Relaxed crystal structures

RaIr2O6 (P-31m), relaxed in r2SCAN:
{"group": "P-31m", "cell": {"a": 5.326, "c": 5.734}, "sites": [["Ra", "1a", 0, 0, 0], ["Ir", "2d", "1/3", "2/3", 0.5], ["O", "6k", 0.3975, 0, 0.3118]]}

MgIr2O6 (P-31m), relaxed in r2SCAN:
{"group": "P-31m", "cell": {"a": 5.104, "c": 4.423}, "sites": [["Mg", "1a", 0, 0, 0], ["Ir", "2d", "1/3", "2/3", 0.5], ["O", "6k", 0.3508, 0, 0.2639]]}

CdIr2O6 (P-31m), relaxed in r2SCAN:
{"group": "P-31m", "cell": {"a": 5.213, "c": 4.7}, "sites": [["Cd", "1a", 0, 0, 0], ["Ir", "2d", "1/3", "2/3", 0.5], ["O", "6k", 0.3653, 0, 0.2788]]}

BaIr2O6 (P-31m), relaxed in HSE06:
{"group": "P-31m", "cell": {"a": 5.284, "c": 5.61}, "sites": [["Ba", "1a", 0, 0, 0], ["Ir", "2d", "1/3", "2/3", 0.5], ["O", "6k", 0.3927, 0, 0.3098]]}

CaIr2O6 (P-31m), relaxed in HSE06:
{"group": "P-31m", "cell": {"a": 5.191, "c": 4.989}, "sites": [["Ca", "1a", 0, 0, 0], ["Ir", "2d", "1/3", "2/3", 0.5], ["O", "6k", 0.3648, 0, 0.2922]]}
